Relaxed structures from a DFT study of Ge on P's site at the perfect screw dislocation in GaP (F-43m)

They can include metastable forms and reference structures, such as a clean host or a free molecule. Learned potentials proposed many of the starting structures, and made any amorphous part.

The defect in the dipole's cell (Ga288GeP287, charge -1), relaxed in r2SCAN:
576
Lattice="20.4179 -18.8984 1.9269 19.8643 18.8984 -1.9277 0 0 15.4207" pbc="T T T"
Ga 28.937 9.835 -0.939
P 13.316 8.984 -0.713
P 26.698 9.096 -0.728
Ga 13.306 6.625 -0.644
Ga 15.537 9.787 -0.571
Ga 24.451 13.034 -0.573
P 17.796 5.89 -0.481
P 24.48 5.942 -0.542
Ga 20.017 6.697 -0.466
P 20.007 9.058 -0.507
Ga 22.232 9.865 -0.546
P 15.534 12.148 -0.538
P 22.224 12.227 -0.487
Ga 17.753 12.958 -0.454
Ga 17.824 3.532 -0.34
P 17.732 15.316 -0.312
Ga 19.944 16.138 -0.285
Ga 15.788 0.374 -0.04
Ga 39.158 0.39 0.024
P 19.873 18.49 -0.03
Ga 5.566 0.459 0.097
Ga 28.856 0.522 0.232
P 24.701 -3.517 0.377
Ga 13.575 -2.842 0.369
P 5.478 2.805 0.37
Ga 34.589 3.473 0.409
Ga 26.924 -2.701 0.465
P 32.366 2.631 0.565
Ga 7.701 3.555 0.608
Ga 11.348 -6.054 0.742
P 11.393 -3.735 0.662
P 7.703 5.925 0.712
P 29.222 -6.677 0.815
Ga 30.077 6.684 0.865
P 9.947 9.037 0.949
P 30.073 9.048 0.939
Ga 9.933 6.671 1.029
P 9.086 -6.702 1.072
Ga 31.439 -5.904 1.156
P 31.419 -3.509 1.248
Ga 27.829 3.671 1.243
P 27.823 6.001 1.167
Ga 12.183 9.784 1.166
Ga 25.587 9.883 1.24
P 12.238 2.68 1.297
P 14.438 5.86 1.328
P 25.59 12.249 1.309
Ga 16.664 6.658 1.424
Ga 23.363 6.727 1.394
P 16.658 9.019 1.374
P 23.357 9.089 1.366
Ga 18.881 9.825 1.421
Ga 14.405 12.933 1.375
P 4.555 -3.501 1.52
Ga 33.665 -2.807 1.524
Ga 6.768 -2.663 1.452
P 10.304 -0.553 1.505
P 25.626 2.796 1.519
Ga 14.452 3.497 1.473
P 21.14 5.919 1.469
P 18.871 12.185 1.469
Ga 21.092 12.995 1.464
P 18.948 2.743 1.622
Ga 21.162 3.558 1.606
P 21.06 15.352 1.616
P 33.525 -0.457 1.827
Ga 12.441 0.355 1.848
Ga 25.585 0.424 1.827
P 16.82 -0.426 1.948
P 23.405 -0.381 1.911
Ga 2.203 0.415 1.921
Ga 19.028 0.389 1.899
Ga 35.772 0.362 1.928
P 6.686 -0.325 2.005
P 19.227 -16.155 2.201
Ga 21.443 -15.335 2.217
P 21.333 -3.549 2.204
Ga 16.883 -2.782 2.187
Ga 23.546 -2.73 2.242
P 19.142 -6.715 2.35
P 14.671 -3.603 2.314
P 35.73 2.707 2.29
Ga 4.362 3.588 2.309
P 21.416 -12.978 2.353
Ga 16.941 -12.247 2.397
Ga 23.638 -12.172 2.426
P 16.929 -9.884 2.445
Ga 19.162 -9.083 2.392
Ga 14.683 -5.965 2.444
Ga 21.365 -5.912 2.359
P 14.71 -13.057 2.488
P 23.637 -9.809 2.456
P 25.864 -6.641 2.513
P 28.127 -3.485 2.526
Ga 10.198 -2.802 2.5
Ga 12.448 -9.11 2.648
Ga 25.861 -9.006 2.583
P 8.825 2.885 2.623
Ga 31.217 3.494 2.625
P 12.458 -6.753 2.666
Ga 28.102 -5.863 2.687
P 31.219 5.864 2.722
Ga 8.744 0.564 2.896
Ga 28.882 0.562 2.85
Ga 28.948 9.853 2.918
P 11.079 5.872 3.024
P 32.601 -6.757 3.078
Ga 7.964 -5.863 3.059
P 28.963 2.882 3.124
Ga 11.077 3.499 3.122
Ga 26.709 6.738 3.144
P 13.301 9.019 3.145
P 26.709 9.099 3.14
P 7.987 -3.486 3.22
Ga 30.335 -2.801 3.246
Ga 13.306 6.652 3.215
P 24.483 5.949 3.316
P 20.005 9.051 3.347
Ga 15.53 9.799 3.284
Ga 22.23 9.858 3.309
P 15.522 12.161 3.317
Ga 24.449 13.025 3.276
P 34.813 -3.607 3.43
Ga 24.502 3.589 3.436
P 17.789 5.878 3.374
Ga 20.012 6.689 3.388
P 22.223 12.219 3.366
Ga 17.745 12.966 3.403
Ga 3.409 -2.724 3.506
P 15.588 2.705 3.458
Ga 17.811 3.516 3.516
P 17.717 15.325 3.547
Ga 37.026 -2.791 3.555
P 22.288 2.778 3.551
Ga 19.931 16.145 3.576
P 26.825 -0.326 3.741
P 3.267 -0.381 3.835
P 20.149 -0.404 3.847
P 36.964 -0.437 3.795
Ga 15.63 0.358 3.821
Ga 22.339 0.422 3.819
Ga 39.169 0.39 3.846
P 19.847 18.497 3.839
P 13.384 -0.458 3.92
Ga 5.446 0.429 3.919
Ga 32.581 0.354 3.901
P 22.571 -16.137 4.113
P 18.003 -3.566 4.123
Ga 20.22 -2.761 4.105
Ga 18.092 -15.375 4.162
P 24.693 -3.501 4.229
Ga 13.527 -2.81 4.224
P 30.443 -0.553 4.242
P 5.486 2.798 4.228
P 18.068 -13.016 4.303
Ga 20.296 -12.199 4.296
P 20.273 -9.838 4.309
P 22.497 -6.676 4.31
Ga 18.029 -5.923 4.269
Ga 26.904 -2.666 4.295
Ga 34.595 3.497 4.282
P 24.76 -12.954 4.359
Ga 15.799 -9.114 4.388
Ga 22.503 -9.045 4.375
P 15.809 -6.749 4.353
Ga 24.721 -5.869 4.399
Ga 13.59 -12.269 4.462
Ga 26.982 -12.167 4.527
P 13.574 -9.912 4.523
P 27 -9.809 4.526
P 11.279 -3.51 4.498
P 32.378 2.679 4.451
Ga 7.687 3.674 4.505
Ga 11.302 -5.906 4.591
P 7.683 6.004 4.582
Ga 29.228 -9.062 4.75
P 29.231 -6.7 4.673
Ga 30.074 6.67 4.714
P 9.945 9.048 4.809
P 30.076 9.037 4.79
P 9.08 -6.676 4.933
Ga 9.935 6.685 4.884
Ga 31.489 -6.054 5.003
P 27.84 5.927 5.033
P 31.534 -3.736 5.083
Ga 27.84 3.556 5.137
Ga 12.179 9.791 5.056
Ga 25.578 9.888 5.093
P 12.225 2.632 5.181
P 14.432 5.842 5.179
P 16.656 9.015 5.224
P 23.354 9.085 5.222
P 25.575 12.245 5.168
Ga 14.404 12.929 5.246
Ga 6.787 -2.699 5.28
Ga 14.445 3.472 5.335
P 21.136 5.92 5.324
Ga 16.658 6.651 5.278
Ga 23.359 6.723 5.25
Ga 18.881 9.824 5.274
P 18.874 12.186 5.319
Ga 21.097 12.998 5.316
P 4.563 -3.516 5.368
Ga 33.714 -2.846 5.377
P 25.615 2.808 5.375
Ga 8.716 0.522 5.514
P 18.947 2.742 5.474
Ga 21.161 3.56 5.457
P 21.07 15.358 5.464
Ga 25.704 0.461 5.648
P 33.777 -0.493 5.7
P 16.818 -0.439 5.747
Ga 19.015 0.385 5.724
P 6.579 -0.374 5.792
P 23.488 -0.363 5.762
Ga 2.192 0.422 5.814
Ga 35.927 0.356 5.787
Ga 12.353 0.318 5.916
Ga 16.88 -2.795 6.032
P 19.227 -16.162 6.051
Ga 21.448 -15.351 6.054
P 14.667 -3.614 6.139
P 21.347 -3.539 6.065
Ga 23.56 -2.714 6.105
P 35.747 2.69 6.14
P 21.421 -13.012 6.199
Ga 19.158 -9.062 6.248
P 19.139 -6.693 6.189
Ga 21.37 -5.907 6.222
Ga 4.354 3.59 6.15
Ga 16.949 -12.232 6.261
Ga 23.629 -12.167 6.28
P 16.921 -9.871 6.287
P 23.657 -9.808 6.305
Ga 14.686 -5.977 6.285
P 14.718 -13.041 6.354
Ga 25.869 -9.028 6.421
P 25.857 -6.66 6.362
P 28.089 -3.513 6.35
P 8.82 2.761 6.413
Ga 12.453 -9.117 6.474
P 12.453 -6.755 6.462
Ga 28.082 -5.878 6.528
P 30.429 -0.57 6.546
Ga 31.182 3.504 6.506
Ga 10.198 -2.895 6.567
P 31.206 5.872 6.583
Ga 28.943 9.835 6.771
Ga 7.945 -5.876 6.927
Ga 30.336 -2.895 6.888
P 10.29 -0.57 6.909
P 11.065 5.866 6.874
P 32.595 -6.749 6.994
P 28.963 2.767 7.045
Ga 11.038 3.499 6.95
Ga 26.701 6.744 6.971
P 13.312 8.985 6.997
P 26.703 9.097 6.982
P 7.948 -3.513 7.106
Ga 13.304 6.626 7.066
Ga 15.534 9.787 7.139
Ga 24.451 13.033 7.137
P 17.795 5.889 7.229
P 24.481 5.943 7.169
Ga 20.017 6.697 7.244
P 20.007 9.058 7.203
Ga 22.232 9.865 7.164
P 15.533 12.147 7.173
P 22.224 12.226 7.223
P 34.808 -3.612 7.318
P 15.613 2.711 7.318
Ga 24.497 3.583 7.307
Ga 17.753 12.957 7.257
Ga 37.019 -2.794 7.427
Ga 3.423 -2.717 7.354
P 22.28 2.777 7.404
Ga 17.825 3.531 7.37
P 17.732 15.315 7.399
Ga 19.944 16.137 7.427
Ga 32.491 0.318 7.541
Ga 22.329 0.419 7.645
P 3.349 -0.371 7.695
P 20.122 -0.402 7.691
P 26.722 -0.365 7.662
P 36.961 -0.443 7.712
Ga 15.791 0.368 7.671
Ga 39.157 0.388 7.735
P 19.873 18.489 7.682
P 13.64 -0.486 7.757
Ga 5.564 0.461 7.808
Ga 28.859 0.527 7.942
P 22.558 -16.125 7.981
Ga 18.089 -15.378 8.014
P 17.992 -3.575 7.984
Ga 20.207 -2.76 7.954
Ga 20.296 -12.219 8.136
Ga 18.032 -5.944 8.127
P 24.712 -3.5 8.088
Ga 13.579 -2.845 8.079
P 5.475 2.806 8.08
Ga 34.585 3.471 8.119
P 18.069 -13.04 8.155
P 24.758 -12.949 8.215
Ge 20.287 -9.846 8.182
Ga 15.815 -9.111 8.245
Ga 22.522 -9.035 8.225
P 15.801 -6.743 8.212
P 22.525 -6.665 8.164
Ga 26.931 -2.69 8.176
Ga 13.58 -12.252 8.318
Ga 24.729 -5.859 8.25
P 32.364 2.63 8.276
Ga 7.698 3.558 8.319
Ga 26.975 -12.144 8.413
P 13.572 -9.884 8.385
P 26.989 -9.789 8.402
P 11.395 -3.736 8.372
P 7.7 5.927 8.422
P 29.223 -6.676 8.525
Ga 11.352 -6.055 8.452
Ga 29.226 -9.047 8.612
Ga 30.079 6.684 8.575
Ga 9.93 6.672 8.74
P 9.941 9.038 8.662
P 30.08 9.048 8.651
P 9.089 -6.702 8.782
Ga 31.439 -5.904 8.866
P 27.824 6.003 8.877
Ga 12.179 9.784 8.877
Ga 25.589 9.882 8.949
P 31.42 -3.508 8.958
P 12.238 2.679 9.006
Ga 27.83 3.673 8.954
P 14.438 5.859 9.038
P 25.591 12.248 9.019
Ga 16.663 6.657 9.134
Ga 23.364 6.727 9.104
P 16.657 9.019 9.084
P 23.358 9.089 9.076
Ga 18.88 9.825 9.131
Ga 14.404 12.934 9.085
P 4.556 -3.502 9.23
Ga 33.666 -2.807 9.234
Ga 6.768 -2.663 9.162
P 10.303 -0.553 9.213
P 25.626 2.799 9.23
Ga 14.452 3.496 9.182
P 21.141 5.919 9.179
P 18.87 12.185 9.18
Ga 21.092 12.994 9.175
P 18.948 2.743 9.333
Ga 21.162 3.558 9.317
P 21.06 15.351 9.327
P 33.525 -0.457 9.537
Ga 25.586 0.427 9.538
P 23.405 -0.378 9.622
Ga 2.203 0.413 9.642
Ga 12.441 0.354 9.557
Ga 19.028 0.388 9.61
Ga 35.772 0.362 9.637
P 16.822 -0.431 9.661
P 6.687 -0.325 9.715
P 19.227 -16.16 9.91
Ga 21.448 -15.345 9.94
P 21.334 -3.55 9.914
Ga 16.888 -2.79 9.901
P 14.674 -3.606 10.026
Ga 23.545 -2.728 9.95
P 35.73 2.707 9.999
Ga 4.361 3.587 10.022
P 21.419 -13.004 10.064
Ga 16.941 -12.244 10.096
Ga 23.628 -12.165 10.134
Ga 19.145 -9.08 10.116
P 19.134 -6.706 10.079
Ga 21.362 -5.917 10.057
P 14.709 -13.059 10.198
P 16.91 -9.881 10.177
P 23.665 -9.802 10.168
P 25.87 -6.64 10.222
Ga 14.689 -5.968 10.153
P 28.131 -3.482 10.237
Ga 10.199 -2.802 10.209
Ga 25.873 -9.007 10.306
P 8.826 2.885 10.333
Ga 31.217 3.495 10.335
Ga 12.458 -9.112 10.36
P 12.462 -6.754 10.377
Ga 28.103 -5.861 10.397
P 31.219 5.865 10.434
Ga 8.745 0.564 10.605
Ga 28.883 0.562 10.561
Ga 28.948 9.853 10.628
P 11.079 5.871 10.734
P 32.601 -6.756 10.789
Ga 7.965 -5.864 10.769
P 28.963 2.883 10.836
Ga 11.077 3.499 10.831
P 7.988 -3.487 10.929
Ga 13.306 6.652 10.924
Ga 26.709 6.738 10.855
P 13.3 9.019 10.856
P 26.709 9.099 10.85
Ga 30.337 -2.8 10.957
P 24.483 5.949 11.026
Ga 15.53 9.8 10.994
Ga 22.23 9.857 11.019
P 15.522 12.162 11.028
Ga 24.45 13.022 10.986
P 34.814 -3.605 11.141
Ga 24.502 3.589 11.147
P 17.789 5.878 11.084
Ga 20.012 6.689 11.098
P 20.005 9.05 11.057
P 22.224 12.218 11.076
Ga 17.745 12.966 11.114
Ga 3.41 -2.729 11.217
P 15.588 2.705 11.167
Ga 17.811 3.516 11.226
Ga 37.027 -2.789 11.266
P 22.287 2.779 11.262
P 17.717 15.326 11.257
Ga 19.932 16.144 11.286
P 3.269 -0.387 11.549
P 36.965 -0.433 11.505
P 26.825 -0.326 11.451
Ga 15.63 0.358 11.53
Ga 22.339 0.423 11.53
P 19.847 18.498 11.549
P 13.383 -0.459 11.63
P 20.148 -0.404 11.559
Ga 5.448 0.427 11.63
Ga 32.583 0.356 11.611
Ga 39.171 0.391 11.556
P 22.572 -16.139 11.84
P 18.003 -3.566 11.848
Ga 20.219 -2.761 11.812
Ga 18.092 -15.375 11.865
P 24.693 -3.502 11.938
Ga 13.527 -2.81 11.932
P 5.489 2.796 11.938
P 18.068 -13.015 12.007
Ga 20.296 -12.2 11.987
P 22.497 -6.677 12.014
Ga 18.029 -5.925 11.984
Ga 26.904 -2.666 12.004
P 30.445 -0.552 11.952
Ga 34.597 3.498 11.989
P 24.76 -12.954 12.066
P 20.273 -9.838 12.055
Ga 15.797 -9.114 12.103
Ga 22.503 -9.045 12.065
P 15.809 -6.748 12.07
Ga 24.721 -5.87 12.102
Ga 13.59 -12.269 12.169
Ga 26.982 -12.168 12.241
P 13.574 -9.912 12.249
P 11.279 -3.51 12.208
P 32.38 2.681 12.162
Ga 7.691 3.671 12.217
P 27 -9.81 12.253
Ga 11.302 -5.907 12.3
P 7.686 6.001 12.293
P 29.232 -6.701 12.384
Ga 30.072 6.67 12.424
Ga 29.228 -9.062 12.47
P 9.948 9.047 12.524
P 30.071 9.037 12.503
P 9.08 -6.676 12.643
Ga 9.937 6.683 12.596
Ga 31.49 -6.053 12.714
P 27.839 5.926 12.744
P 31.536 -3.734 12.794
Ga 27.839 3.555 12.848
Ga 12.181 9.791 12.768
Ga 25.577 9.887 12.803
P 12.226 2.631 12.891
P 14.432 5.842 12.889
P 16.657 9.015 12.933
P 23.352 9.084 12.932
P 25.575 12.244 12.878
Ga 6.788 -2.701 12.989
Ga 14.445 3.472 13.044
P 21.136 5.92 13.034
Ga 16.659 6.651 12.988
Ga 23.358 6.723 12.961
Ga 18.881 9.824 12.983
P 18.874 12.186 13.029
Ga 14.405 12.931 12.956
Ga 21.098 12.998 13.026
P 4.565 -3.519 13.078
Ga 33.717 -2.841 13.088
P 25.614 2.806 13.086
Ga 8.718 0.521 13.223
P 18.946 2.743 13.184
Ga 21.161 3.56 13.168
P 21.071 15.358 13.174
P 33.782 -0.485 13.411
Ga 19.014 0.386 13.434
Ga 25.703 0.458 13.358
P 6.581 -0.375 13.503
P 16.815 -0.432 13.459
P 23.486 -0.366 13.473
Ga 2.193 0.421 13.523
Ga 35.934 0.366 13.497
Ga 12.352 0.318 13.626
Ga 16.874 -2.786 13.745
P 19.227 -16.157 13.759
Ga 21.443 -15.341 13.777
P 21.345 -3.541 13.776
Ga 23.559 -2.718 13.813
P 35.759 2.707 13.85
P 21.417 -12.983 13.911
P 19.147 -6.709 13.921
Ga 21.372 -5.906 13.921
P 14.664 -3.611 13.851
Ga 4.359 3.586 13.86
Ga 16.946 -12.236 13.959
Ga 23.639 -12.175 13.988
P 16.932 -9.875 14.016
P 23.633 -9.815 14.015
Ga 19.166 -9.077 13.972
Ga 14.681 -5.973 13.994
P 14.717 -13.039 14.064
Ga 25.86 -9.027 14.143
P 25.853 -6.663 14.07
P 28.087 -3.516 14.06
P 8.823 2.759 14.123
Ga 12.444 -9.116 14.187
P 12.45 -6.754 14.174
Ga 28.082 -5.88 14.239
Ga 31.181 3.503 14.217
Ga 10.197 -2.895 14.277
P 30.43 -0.57 14.257
P 31.205 5.871 14.294
Ga 7.944 -5.876 14.637
Ga 30.335 -2.895 14.598
P 10.29 -0.57 14.621
P 11.068 5.865 14.585
P 32.596 -6.749 14.705
Ga 11.04 3.498 14.661
Ga 26.7 6.743 14.682
P 7.948 -3.513 14.817
P 28.961 2.763 14.755
P 34.809 -3.61 15.029
P 15.612 2.716 15.028
Ga 24.496 3.582 15.017
Ga 37.02 -2.792 15.137
Ga 3.424 -2.719 15.062
P 22.279 2.776 15.114
Ga 32.492 0.319 15.251
P 3.351 -0.373 15.401
P 20.121 -0.402 15.401
P 26.718 -0.373 15.373
P 36.962 -0.439 15.422
Ga 22.329 0.418 15.355
P 13.64 -0.484 15.468
P 22.56 -16.123 15.691
Ga 18.106 -15.366 15.724
P 17.99 -3.571 15.694
Ga 20.206 -2.76 15.665
Ga 20.3 -12.205 15.85
Ga 18.023 -5.936 15.837
P 18.075 -13.01 15.864
P 24.762 -12.952 15.926
P 20.286 -9.845 15.892
Ga 22.511 -9.044 15.931
P 15.796 -6.74 15.923
P 22.499 -6.68 15.874
Ga 13.579 -12.252 16.029
Ga 15.805 -9.106 15.956
Ga 24.723 -5.879 15.961
Ga 26.98 -12.148 16.124
P 13.568 -9.884 16.096
P 26.988 -9.792 16.113
Ga 29.228 -9.048 16.323
